Relaxed structures from a DFT study of Sn at the Σ5 (210)[001] symmetric tilt grain boundary in fcc Rh

They can include metastable forms and reference structures, such as a clean host or a free molecule. Learned potentials proposed many of the starting structures, and made any amorphous part.

A periodic cell (Rh149Sn), relaxed in r2SCAN with the first 25 atoms held:
150
Lattice="9.5015 -4.2492 0 0 8.4984 0 0 0 26.248" pbc="T T T"
Rh 6.651 -1.635 1.146
Rh 0.95 2.614 1.146
Rh 4.751 2.614 1.146
Rh 8.551 2.614 1.146
Rh 2.85 6.863 1.146
Rh 8.551 -3.368 1.787
Rh 2.85 0.881 1.787
Rh 6.651 0.881 1.787
Rh 0.95 5.13 1.787
Rh 4.751 5.13 1.787
Rh 8.551 -3.421 24.378
Rh 2.85 0.828 24.378
Rh 6.651 0.828 24.378
Rh 0.95 5.077 24.378
Rh 4.751 5.077 24.378
Rh 6.651 -1.704 25.025
Rh 0.95 2.545 25.025
Rh 4.751 2.545 25.025
Rh 8.551 2.545 25.025
Rh 2.85 6.794 25.025
Rh 0.95 0.021 26.214
Rh 4.751 0.021 26.214
Rh 8.551 0.021 26.214
Rh 2.85 4.27 26.214
Rh 6.651 4.27 26.214
Rh 4.751 -0.818 2.689
Rh 8.551 -0.819 2.69
Rh 2.851 3.431 2.69
Rh 6.651 3.431 2.689
Rh 0.95 7.68 2.691
Rh 6.65 -2.541 3.573
Rh 0.95 1.707 3.574
Rh 4.751 1.708 3.573
Rh 8.551 1.708 3.572
Rh 2.85 5.957 3.572
Rh 2.85 0.024 4.371
Rh 6.65 0.024 4.373
Rh 0.949 4.272 4.371
Rh 4.75 4.273 4.372
Rh 8.551 4.273 4.372
Rh 4.75 -1.682 5.239
Rh 8.551 -1.682 5.241
Rh 2.849 2.567 5.241
Rh 6.65 2.567 5.239
Rh 0.95 6.817 5.242
Rh 0.95 0.874 6.119
Rh 4.751 0.873 6.115
Rh 8.551 0.873 6.114
Rh 2.851 5.122 6.114
Rh 6.651 5.122 6.115
Rh 2.851 -0.815 6.901
Rh 6.651 -0.817 6.902
Rh 0.95 3.433 6.906
Rh 4.749 3.433 6.902
Rh 8.55 3.434 6.901
Rh 8.554 -2.516 7.788
Rh 2.849 1.733 7.788
Rh 6.652 1.733 7.786
Rh 0.95 5.988 7.776
Rh 4.75 5.982 7.786
Rh 4.749 0.028 8.643
Rh 8.552 0.032 8.647
Rh 2.849 4.281 8.647
Rh 6.653 4.277 8.643
Rh 0.949 0.028 8.656
Rh 6.644 -1.661 9.441
Rh 4.757 2.588 9.441
Rh 8.549 2.595 9.447
Rh 2.851 6.845 9.446
Rh 0.95 2.598 9.46
Rh 8.544 -3.386 10.342
Rh 2.856 0.863 10.342
Rh 6.649 0.862 10.329
Rh 0.95 5.142 10.337
Rh 4.752 5.112 10.329
Rh 4.768 -0.826 11.234
Rh 8.527 -0.849 11.206
Rh 2.874 3.401 11.205
Rh 6.633 3.423 11.233
Rh 0.95 7.643 11.242
Rh 6.642 -2.558 11.896
Rh 0.949 1.658 11.889
Rh 4.759 1.692 11.896
Rh 8.511 1.719 11.894
Rh 2.89 5.968 11.894
Rh 2.866 -0.011 13.088
Rh 6.643 -0.01 13.088
Sn 0.95 4.21 13.083
Rh 4.76 4.239 13.089
Rh 8.537 4.24 13.088
Rh 6.644 -2.602 14.273
Rh 0.951 1.619 14.278
Rh 4.758 1.647 14.273
Rh 8.514 1.678 14.275
Rh 2.889 5.927 14.275
Rh 4.77 -0.863 14.932
Rh 6.633 3.386 14.932
Rh 0.951 7.608 14.925
Rh 8.529 -0.885 14.957
Rh 2.874 3.363 14.957
Rh 8.547 -3.426 15.824
Rh 2.856 0.824 15.824
Rh 6.65 0.821 15.835
Rh 0.95 5.104 15.833
Rh 4.752 5.071 15.835
Rh 6.645 -1.706 16.724
Rh 4.757 2.543 16.724
Rh 0.95 2.554 16.705
Rh 8.55 2.551 16.718
Rh 2.852 6.801 16.718
Rh 0.951 -0.017 17.51
Rh 4.75 -0.018 17.522
Rh 8.553 -0.014 17.518
Rh 2.85 4.235 17.518
Rh 6.653 4.232 17.521
Rh 8.553 -2.563 18.379
Rh 2.849 1.686 18.379
Rh 6.652 1.686 18.38
Rh 0.95 5.941 18.391
Rh 4.75 5.935 18.38
Rh 2.852 -0.866 19.264
Rh 6.652 -0.867 19.263
Rh 0.95 3.383 19.259
Rh 4.75 3.382 19.263
Rh 8.55 3.384 19.264
Rh 0.951 0.821 20.044
Rh 4.751 0.82 20.048
Rh 8.551 0.82 20.049
Rh 2.852 5.07 20.049
Rh 6.651 5.069 20.048
Rh 4.751 -1.733 20.928
Rh 8.552 -1.733 20.927
Rh 2.851 2.516 20.927
Rh 6.652 2.516 20.928
Rh 0.951 6.765 20.925
Rh 2.85 -0.031 21.796
Rh 6.651 -0.031 21.795
Rh 0.95 4.216 21.797
Rh 4.751 4.218 21.795
Rh 8.552 4.219 21.796
Rh 6.651 -2.597 22.59
Rh 0.951 1.652 22.589
Rh 4.752 1.652 22.59
Rh 8.552 1.652 22.59
Rh 2.851 5.901 22.59
Rh 4.751 -0.871 23.479
Rh 8.552 -0.872 23.478
Rh 2.851 3.377 23.478
Rh 6.652 3.378 23.478
Rh 0.951 7.627 23.477

A periodic cell (Rh149Sn), relaxed in r2SCAN with the first 25 atoms held:
150
Lattice="9.5015 -4.2492 0 0 8.4984 0 0 0 26.248" pbc="T T T"
Rh 6.651 -1.635 1.146
Rh 0.95 2.614 1.146
Rh 4.751 2.614 1.146
Rh 8.551 2.614 1.146
Rh 2.85 6.863 1.146
Rh 8.551 -3.368 1.787
Rh 2.85 0.881 1.787
Rh 6.651 0.881 1.787
Rh 0.95 5.13 1.787
Rh 4.751 5.13 1.787
Rh 8.551 -3.421 24.378
Rh 2.85 0.828 24.378
Rh 6.651 0.828 24.378
Rh 0.95 5.077 24.378
Rh 4.751 5.077 24.378
Rh 6.651 -1.704 25.025
Rh 0.95 2.545 25.025
Rh 4.751 2.545 25.025
Rh 8.551 2.545 25.025
Rh 2.85 6.794 25.025
Rh 0.95 0.021 26.214
Rh 4.751 0.021 26.214
Rh 8.551 0.021 26.214
Rh 2.85 4.27 26.214
Rh 6.651 4.27 26.214
Rh 4.751 -0.813 2.688
Rh 8.552 -0.814 2.689
Rh 2.85 3.435 2.689
Rh 6.651 3.436 2.689
Rh 0.95 7.683 2.69
Rh 6.65 -2.535 3.574
Rh 0.95 1.711 3.571
Rh 4.751 1.714 3.574
Rh 8.552 1.714 3.573
Rh 2.849 5.964 3.573
Rh 2.85 0.033 4.374
Rh 6.652 0.032 4.373
Rh 0.95 4.28 4.374
Rh 4.749 4.281 4.373
Rh 8.551 4.282 4.374
Rh 4.749 -1.67 5.238
Rh 8.549 -1.67 5.24
Rh 2.852 2.579 5.241
Rh 6.652 2.58 5.238
Rh 0.95 6.829 5.242
Rh 0.951 0.888 6.122
Rh 4.75 0.887 6.112
Rh 8.552 0.887 6.117
Rh 2.85 5.136 6.117
Rh 6.652 5.136 6.112
Rh 2.848 -0.8 6.907
Rh 6.649 -0.8 6.909
Rh 4.752 3.45 6.909
Rh 8.554 3.449 6.907
Rh 0.95 3.453 6.889
Rh 8.551 -2.499 7.788
Rh 2.851 1.75 7.788
Rh 6.654 1.753 7.779
Rh 0.95 6 7.792
Rh 4.748 6.002 7.779
Rh 4.764 0.041 8.633
Rh 6.638 4.291 8.634
Rh 0.95 0.054 8.672
Rh 8.543 0.051 8.655
Rh 2.858 4.3 8.654
Rh 0.95 2.633 9.412
Rh 6.652 -1.638 9.454
Rh 4.75 2.612 9.454
Rh 8.552 2.613 9.453
Rh 2.85 6.862 9.453
Rh 8.517 -3.38 10.338
Rh 2.884 0.87 10.337
Rh 6.631 0.916 10.326
Rh 0.95 5.115 10.349
Rh 4.771 5.166 10.326
Rh 8.483 -0.771 11.23
Rh 2.919 3.478 11.229
Rh 0.95 7.638 11.225
Rh 4.76 -0.805 11.256
Rh 6.642 3.444 11.256
Rh 6.642 -2.523 11.909
Rh 4.759 1.726 11.908
Rh 8.535 1.732 11.903
Sn 0.951 1.783 11.904
Rh 2.868 5.981 11.903
Rh 2.88 -0.05 13.134
Rh 6.639 -0.018 13.114
Rh 4.765 4.231 13.113
Rh 8.524 4.2 13.134
Rh 0.951 4.281 13.111
Rh 6.649 -2.613 14.28
Rh 0.949 1.596 14.348
Rh 4.752 1.636 14.28
Rh 8.545 1.622 14.283
Rh 2.856 5.871 14.283
Rh 4.756 -0.887 14.929
Rh 8.548 -0.889 14.925
Rh 2.856 3.36 14.924
Rh 6.648 3.362 14.929
Rh 0.951 7.594 14.929
Rh 8.534 -3.447 15.837
Rh 2.867 0.802 15.837
Rh 6.648 0.813 15.832
Rh 0.95 5.051 15.825
Rh 4.754 5.062 15.832
Rh 6.651 -1.717 16.715
Rh 0.95 2.54 16.739
Rh 4.751 2.533 16.715
Rh 8.551 2.53 16.715
Rh 2.851 6.779 16.715
Rh 0.951 -0.033 17.513
Rh 4.755 -0.035 17.518
Rh 8.55 -0.032 17.512
Rh 2.853 4.217 17.512
Rh 6.648 4.215 17.518
Rh 8.55 -2.578 18.386
Rh 2.852 1.671 18.386
Rh 6.651 1.671 18.384
Rh 0.95 5.921 18.381
Rh 4.751 5.921 18.384
Rh 2.85 -0.882 19.26
Rh 6.651 -0.881 19.262
Rh 0.95 3.369 19.262
Rh 4.75 3.368 19.261
Rh 8.552 3.368 19.26
Rh 0.951 0.807 20.046
Rh 4.751 0.808 20.047
Rh 8.552 0.807 20.046
Rh 2.85 5.057 20.045
Rh 6.652 5.057 20.047
Rh 4.751 -1.742 20.927
Rh 8.552 -1.742 20.93
Rh 2.85 2.507 20.93
Rh 6.652 2.507 20.927
Rh 0.951 6.756 20.927
Rh 2.85 -0.039 21.795
Rh 6.651 -0.038 21.795
Rh 0.95 4.211 21.795
Rh 4.75 4.211 21.795
Rh 8.552 4.211 21.795
Rh 6.651 -2.603 22.59
Rh 0.95 1.646 22.59
Rh 4.751 1.647 22.59
Rh 8.552 1.647 22.589
Rh 2.851 5.896 22.589
Rh 4.751 -0.874 23.478
Rh 8.552 -0.874 23.478
Rh 2.851 3.375 23.478
Rh 6.652 3.375 23.477
Rh 0.95 7.623 23.477

A periodic cell (Rh149Sn), relaxed in r2SCAN with the first 25 atoms held:
150
Lattice="9.5015 -4.2492 0 0 8.4984 0 0 0 26.248" pbc="T T T"
Rh 6.651 -1.635 1.146
Rh 0.95 2.614 1.146
Rh 4.751 2.614 1.146
Rh 8.551 2.614 1.146
Rh 2.85 6.863 1.146
Rh 8.551 -3.368 1.787
Rh 2.85 0.881 1.787
Rh 6.651 0.881 1.787
Rh 0.95 5.13 1.787
Rh 4.751 5.13 1.787
Rh 8.551 -3.421 24.378
Rh 2.85 0.828 24.378
Rh 6.651 0.828 24.378
Rh 0.95 5.077 24.378
Rh 4.751 5.077 24.378
Rh 6.651 -1.704 25.025
Rh 0.95 2.545 25.025
Rh 4.751 2.545 25.025
Rh 8.551 2.545 25.025
Rh 2.85 6.794 25.025
Rh 0.95 0.021 26.214
Rh 4.751 0.021 26.214
Rh 8.551 0.021 26.214
Rh 2.85 4.27 26.214
Rh 6.651 4.27 26.214
Rh 4.751 -0.821 2.69
Rh 8.552 -0.822 2.689
Rh 2.851 3.428 2.689
Rh 6.652 3.428 2.69
Rh 0.95 7.676 2.691
Rh 6.651 -2.547 3.573
Rh 0.95 1.701 3.573
Rh 4.751 1.702 3.573
Rh 8.552 1.702 3.573
Rh 2.85 5.951 3.573
Rh 2.85 0.016 4.372
Rh 6.651 0.016 4.372
Rh 0.95 4.265 4.372
Rh 4.75 4.266 4.372
Rh 8.551 4.265 4.372
Rh 4.75 -1.691 5.24
Rh 8.552 -1.691 5.237
Rh 2.849 2.558 5.237
Rh 6.651 2.557 5.24
Rh 0.95 6.807 5.24
Rh 0.951 0.859 6.117
Rh 4.751 0.859 6.115
Rh 8.553 0.859 6.117
Rh 2.85 5.109 6.118
Rh 6.652 5.108 6.115
Rh 2.85 -0.832 6.905
Rh 6.652 -0.832 6.903
Rh 0.95 3.418 6.903
Rh 4.751 3.418 6.903
Rh 8.552 3.417 6.905
Rh 8.55 -2.531 7.78
Rh 2.854 1.717 7.78
Rh 6.652 1.717 7.782
Rh 0.951 5.967 7.784
Rh 4.752 5.966 7.782
Rh 4.755 0.009 8.646
Rh 6.649 4.259 8.646
Rh 0.951 0.012 8.652
Rh 8.55 0.012 8.652
Rh 2.853 4.261 8.653
Rh 6.651 -1.674 9.449
Rh 0.951 2.584 9.424
Rh 4.752 2.576 9.449
Rh 8.552 2.573 9.449
Rh 2.851 6.822 9.449
Rh 8.534 -3.408 10.328
Rh 2.868 0.842 10.327
Rh 6.648 0.853 10.332
Rh 0.95 5.09 10.339
Rh 4.755 5.102 10.332
Rh 4.755 -0.851 11.234
Rh 8.547 -0.854 11.239
Rh 2.856 3.396 11.239
Rh 6.647 3.398 11.234
Rh 0.951 7.63 11.236
Rh 0.951 1.635 11.817
Rh 6.649 -2.571 11.889
Rh 4.754 1.679 11.889
Rh 8.547 1.662 11.885
Rh 2.856 5.912 11.885
Rh 2.883 -0.045 13.042
Rh 8.521 4.203 13.042
Rh 6.64 -0.016 13.062
Rh 4.765 4.232 13.063
Rh 0.951 4.279 13.059
Rh 6.644 -2.566 14.261
Sn 0.949 1.749 14.263
Rh 4.756 1.683 14.261
Rh 8.533 1.692 14.266
Rh 2.867 5.941 14.266
Rh 4.76 -0.841 14.909
Rh 8.483 -0.807 14.934
Rh 2.918 3.442 14.934
Rh 6.643 3.408 14.909
Rh 0.951 7.601 14.941
Rh 8.519 -3.419 15.829
Rh 2.881 0.83 15.828
Rh 6.631 0.877 15.839
Rh 0.949 5.075 15.816
Rh 4.771 5.126 15.839
Rh 6.652 -1.68 16.712
Rh 4.749 2.57 16.711
Rh 8.552 2.57 16.711
Rh 2.849 6.82 16.711
Rh 0.949 2.589 16.755
Rh 0.95 0.009 17.495
Rh 4.764 -0.003 17.531
Rh 8.543 0.006 17.51
Rh 6.638 4.246 17.531
Rh 2.858 4.255 17.51
Rh 8.551 -2.546 18.38
Rh 2.85 1.704 18.379
Rh 6.653 1.708 18.386
Rh 0.95 5.953 18.375
Rh 4.748 5.957 18.387
Rh 2.848 -0.85 19.259
Rh 6.649 -0.849 19.256
Rh 0.95 3.405 19.277
Rh 4.751 3.4 19.256
Rh 8.554 3.4 19.259
Rh 0.95 0.837 20.041
Rh 8.552 0.836 20.045
Rh 2.851 5.085 20.046
Rh 4.749 0.835 20.051
Rh 6.652 5.084 20.051
Rh 4.75 -1.721 20.929
Rh 8.549 -1.721 20.928
Rh 2.853 2.528 20.927
Rh 6.652 2.529 20.929
Rh 0.95 6.778 20.926
Rh 2.85 -0.022 21.794
Rh 6.652 -0.023 21.795
Rh 0.95 4.226 21.794
Rh 4.749 4.227 21.794
Rh 8.551 4.228 21.793
Rh 6.65 -2.591 22.589
Rh 0.95 1.656 22.592
Rh 4.751 1.659 22.589
Rh 8.552 1.659 22.59
Rh 2.85 5.908 22.59
Rh 4.752 -0.866 23.479
Rh 8.552 -0.867 23.479
Rh 2.851 3.382 23.479
Rh 6.651 3.383 23.479
Rh 0.951 7.631 23.478

A periodic cell (Rh149Sn), relaxed in r2SCAN with the first 25 atoms held:
150
Lattice="9.5015 -4.2492 0 0 8.4984 0 0 0 26.248" pbc="T T T"
Rh 6.651 -1.635 1.146
Rh 0.95 2.614 1.146
Rh 4.751 2.614 1.146
Rh 8.551 2.614 1.146
Rh 2.85 6.863 1.146
Rh 8.551 -3.368 1.787
Rh 2.85 0.881 1.787
Rh 6.651 0.881 1.787
Rh 0.95 5.13 1.787
Rh 4.751 5.13 1.787
Rh 8.551 -3.421 24.378
Rh 2.85 0.828 24.378
Rh 6.651 0.828 24.378
Rh 0.95 5.077 24.378
Rh 4.751 5.077 24.378
Rh 6.651 -1.704 25.025
Rh 0.95 2.545 25.025
Rh 4.751 2.545 25.025
Rh 8.551 2.545 25.025
Rh 2.85 6.794 25.025
Rh 0.95 0.021 26.214
Rh 4.751 0.021 26.214
Rh 8.551 0.021 26.214
Rh 2.85 4.27 26.214
Rh 6.651 4.27 26.214
Rh 4.75 -0.818 2.689
Rh 8.551 -0.82 2.688
Rh 2.851 3.431 2.689
Rh 6.651 3.432 2.689
Rh 0.95 7.681 2.689
Rh 6.65 -2.541 3.575
Rh 0.95 1.709 3.575
Rh 4.751 1.707 3.574
Rh 8.551 1.706 3.576
Rh 2.849 5.957 3.574
Rh 2.85 0.024 4.372
Rh 6.649 0.024 4.371
Rh 0.951 4.273 4.371
Rh 4.75 4.274 4.372
Rh 8.551 4.275 4.373
Rh 4.751 -1.681 5.239
Rh 8.551 -1.68 5.244
Rh 2.849 2.568 5.239
Rh 6.648 2.57 5.239
Rh 0.952 6.819 5.239
Rh 0.949 0.873 6.122
Rh 4.751 0.872 6.123
Rh 8.551 0.878 6.101
Rh 2.85 5.122 6.123
Rh 6.652 5.122 6.122
Rh 2.848 -0.817 6.902
Rh 6.654 -0.818 6.909
Rh 0.946 3.432 6.909
Rh 4.752 3.433 6.903
Rh 8.551 3.433 6.901
Rh 8.552 -2.517 7.797
Rh 2.857 1.731 7.776
Rh 6.654 1.728 7.787
Rh 0.948 5.978 7.787
Rh 4.744 5.98 7.777
Rh 4.756 0.024 8.649
Rh 2.844 4.273 8.648
Rh 0.95 0.025 8.66
Rh 8.551 0.027 8.651
Rh 6.651 4.275 8.659
Rh 6.643 -1.662 9.449
Rh 0.957 2.587 9.449
Rh 4.747 2.601 9.449
Rh 8.551 2.574 9.444
Rh 2.854 6.851 9.449
Rh 8.55 -3.41 10.349
Rh 2.869 0.869 10.315
Rh 6.649 0.882 10.346
Rh 0.952 5.131 10.346
Rh 4.733 5.118 10.315
Rh 4.745 -0.832 11.243
Rh 2.855 3.417 11.242
Rh 6.629 3.416 11.25
Rh 0.972 7.666 11.25
Sn 8.551 -0.836 11.473
Rh 6.572 -2.592 11.907
Rh 1.028 1.657 11.907
Rh 4.737 1.694 11.897
Rh 8.552 1.82 11.925
Rh 2.864 5.943 11.897
Rh 2.863 -0.034 13.103
Rh 6.554 -0.008 13.137
Rh 1.048 4.24 13.136
Rh 4.74 4.215 13.103
Rh 8.553 4.293 13.107
Rh 6.654 -2.592 14.287
Rh 8.551 1.634 14.277
Rh 0.947 1.657 14.287
Rh 4.733 1.663 14.282
Rh 2.867 5.912 14.282
Rh 4.744 -0.869 14.939
Rh 8.552 -0.867 14.93
Rh 2.859 3.38 14.939
Rh 6.656 3.379 14.912
Rh 0.947 7.627 14.913
Rh 8.551 -3.417 15.827
Rh 2.844 0.83 15.833
Rh 6.644 0.83 15.826
Rh 0.957 5.079 15.827
Rh 4.757 5.079 15.832
Rh 6.651 -1.696 16.718
Rh 8.551 2.548 16.705
Rh 0.949 2.553 16.718
Rh 4.754 2.552 16.716
Rh 2.847 6.801 16.716
Rh 0.948 -0.017 17.509
Rh 4.749 -0.015 17.514
Rh 8.552 -0.012 17.512
Rh 2.853 4.235 17.514
Rh 6.654 4.233 17.509
Rh 8.551 -2.561 18.381
Rh 2.85 1.687 18.382
Rh 6.652 1.687 18.381
Rh 0.949 5.937 18.381
Rh 4.751 5.936 18.382
Rh 2.851 -0.867 19.26
Rh 6.652 -0.866 19.261
Rh 0.949 3.383 19.261
Rh 4.75 3.382 19.26
Rh 8.552 3.381 19.255
Rh 0.95 0.819 20.043
Rh 4.751 0.821 20.045
Rh 8.552 0.82 20.044
Rh 2.85 5.07 20.044
Rh 6.652 5.068 20.043
Rh 4.751 -1.732 20.927
Rh 8.552 -1.732 20.928
Rh 2.85 2.517 20.927
Rh 6.652 2.517 20.927
Rh 0.95 6.767 20.927
Rh 2.85 -0.031 21.794
Rh 6.651 -0.03 21.795
Rh 0.95 4.219 21.794
Rh 4.751 4.219 21.794
Rh 8.552 4.219 21.793
Rh 6.651 -2.597 22.588
Rh 0.951 1.652 22.588
Rh 4.751 1.652 22.589
Rh 8.552 1.652 22.588
Rh 2.851 5.902 22.589
Rh 4.751 -0.87 23.478
Rh 8.552 -0.871 23.478
Rh 2.851 3.378 23.478
Rh 6.652 3.378 23.477
Rh 0.95 7.628 23.477

A periodic cell (Rh149Sn), relaxed in r2SCAN with the first 25 atoms held:
150
Lattice="9.5015 -4.2492 0 0 8.4984 0 0 0 26.248" pbc="T T T"
Rh 6.651 -1.635 1.146
Rh 0.95 2.614 1.146
Rh 4.751 2.614 1.146
Rh 8.551 2.614 1.146
Rh 2.85 6.863 1.146
Rh 8.551 -3.368 1.787
Rh 2.85 0.881 1.787
Rh 6.651 0.881 1.787
Rh 0.95 5.13 1.787
Rh 4.751 5.13 1.787
Rh 8.551 -3.421 24.378
Rh 2.85 0.828 24.378
Rh 6.651 0.828 24.378
Rh 0.95 5.077 24.378
Rh 4.751 5.077 24.378
Rh 6.651 -1.704 25.025
Rh 0.95 2.545 25.025
Rh 4.751 2.545 25.025
Rh 8.551 2.545 25.025
Rh 2.85 6.794 25.025
Rh 0.95 0.021 26.214
Rh 4.751 0.021 26.214
Rh 8.551 0.021 26.214
Rh 2.85 4.27 26.214
Rh 6.651 4.27 26.214
Rh 4.751 -0.818 2.689
Rh 8.551 -0.818 2.69
Rh 2.851 3.432 2.689
Rh 6.651 3.431 2.691
Rh 0.95 7.681 2.69
Rh 6.65 -2.541 3.575
Rh 0.95 1.708 3.575
Rh 4.75 1.708 3.574
Rh 8.551 1.708 3.575
Rh 2.85 5.958 3.574
Rh 2.85 0.025 4.373
Rh 6.65 0.025 4.373
Rh 0.95 4.274 4.373
Rh 4.75 4.273 4.373
Rh 8.551 4.274 4.374
Rh 4.75 -1.681 5.241
Rh 8.551 -1.68 5.24
Rh 2.849 2.569 5.241
Rh 6.651 2.569 5.24
Rh 0.949 6.819 5.24
Rh 0.95 0.872 6.12
Rh 4.751 0.873 6.119
Rh 8.551 0.873 6.119
Rh 2.85 5.123 6.119
Rh 6.651 5.121 6.12
Rh 2.85 -0.816 6.905
Rh 6.651 -0.816 6.904
Rh 0.949 3.433 6.905
Rh 4.75 3.433 6.905
Rh 8.551 3.432 6.909
Rh 8.552 -2.514 7.785
Rh 2.85 1.734 7.784
Rh 6.652 1.735 7.785
Rh 0.949 5.983 7.785
Rh 4.751 5.984 7.784
Rh 0.948 0.029 8.656
Rh 4.749 0.03 8.651
Rh 8.551 0.033 8.653
Rh 2.852 4.28 8.651
Rh 6.653 4.279 8.656
Rh 6.651 -1.652 9.447
Rh 0.949 2.597 9.447
Rh 4.754 2.595 9.448
Rh 2.847 6.845 9.449
Rh 8.551 2.594 9.457
Rh 8.551 -3.376 10.339
Rh 2.845 0.871 10.333
Rh 6.644 0.87 10.339
Rh 0.955 5.12 10.339
Rh 4.755 5.12 10.333
Rh 4.743 -0.833 11.228
Rh 8.551 -0.829 11.237
Rh 2.857 3.416 11.227
Rh 6.652 3.416 11.25
Rh 0.948 7.665 11.25
Rh 6.654 -2.55 11.883
Rh 0.947 1.7 11.884
Rh 4.735 1.705 11.888
Rh 8.551 1.684 11.889
Rh 2.865 5.955 11.889
Rh 6.559 0.002 13.033
Rh 1.044 4.252 13.034
Rh 2.866 -0.036 13.073
Rh 4.737 4.211 13.075
Rh 8.552 4.284 13.064
Rh 8.551 1.774 14.246
Rh 6.577 -2.635 14.26
Rh 1.022 1.613 14.261
Rh 4.736 1.651 14.273
Rh 2.864 5.9 14.273
Sn 8.551 -0.874 14.683
Rh 4.749 -0.869 14.92
Rh 2.853 3.38 14.922
Rh 6.63 3.378 14.914
Rh 0.972 7.627 14.916
Rh 8.551 -3.453 15.818
Rh 2.867 0.826 15.847
Rh 6.65 0.841 15.822
Rh 0.95 5.09 15.822
Rh 4.734 5.076 15.848
Rh 6.644 -1.708 16.716
Rh 0.956 2.541 16.715
Rh 8.551 2.53 16.721
Rh 4.746 2.557 16.716
Rh 2.856 6.806 16.715
Rh 0.951 -0.022 17.506
Rh 4.757 -0.022 17.515
Rh 8.551 -0.021 17.514
Rh 2.844 4.227 17.516
Rh 6.65 4.228 17.506
Rh 8.551 -2.566 18.37
Rh 2.856 1.683 18.389
Rh 6.653 1.681 18.38
Rh 0.948 5.93 18.379
Rh 4.743 5.932 18.389
Rh 2.849 -0.868 19.263
Rh 6.654 -0.869 19.255
Rh 0.947 3.381 19.255
Rh 4.752 3.382 19.262
Rh 8.551 3.381 19.265
Rh 0.949 0.82 20.041
Rh 4.751 0.819 20.039
Rh 2.85 5.069 20.039
Rh 6.652 5.069 20.041
Rh 8.552 0.824 20.061
Rh 4.751 -1.733 20.929
Rh 8.552 -1.732 20.923
Rh 2.85 2.517 20.929
Rh 6.649 2.517 20.928
Rh 0.953 6.767 20.928
Rh 2.85 -0.031 21.795
Rh 6.649 -0.032 21.796
Rh 0.951 4.217 21.795
Rh 4.75 4.219 21.795
Rh 8.551 4.22 21.794
Rh 6.651 -2.597 22.588
Rh 0.951 1.652 22.588
Rh 4.752 1.651 22.588
Rh 8.552 1.65 22.586
Rh 2.85 5.9 22.589
Rh 4.75 -0.871 23.479
Rh 8.552 -0.873 23.479
Rh 2.852 3.378 23.478
Rh 6.651 3.379 23.479
Rh 0.95 7.628 23.479
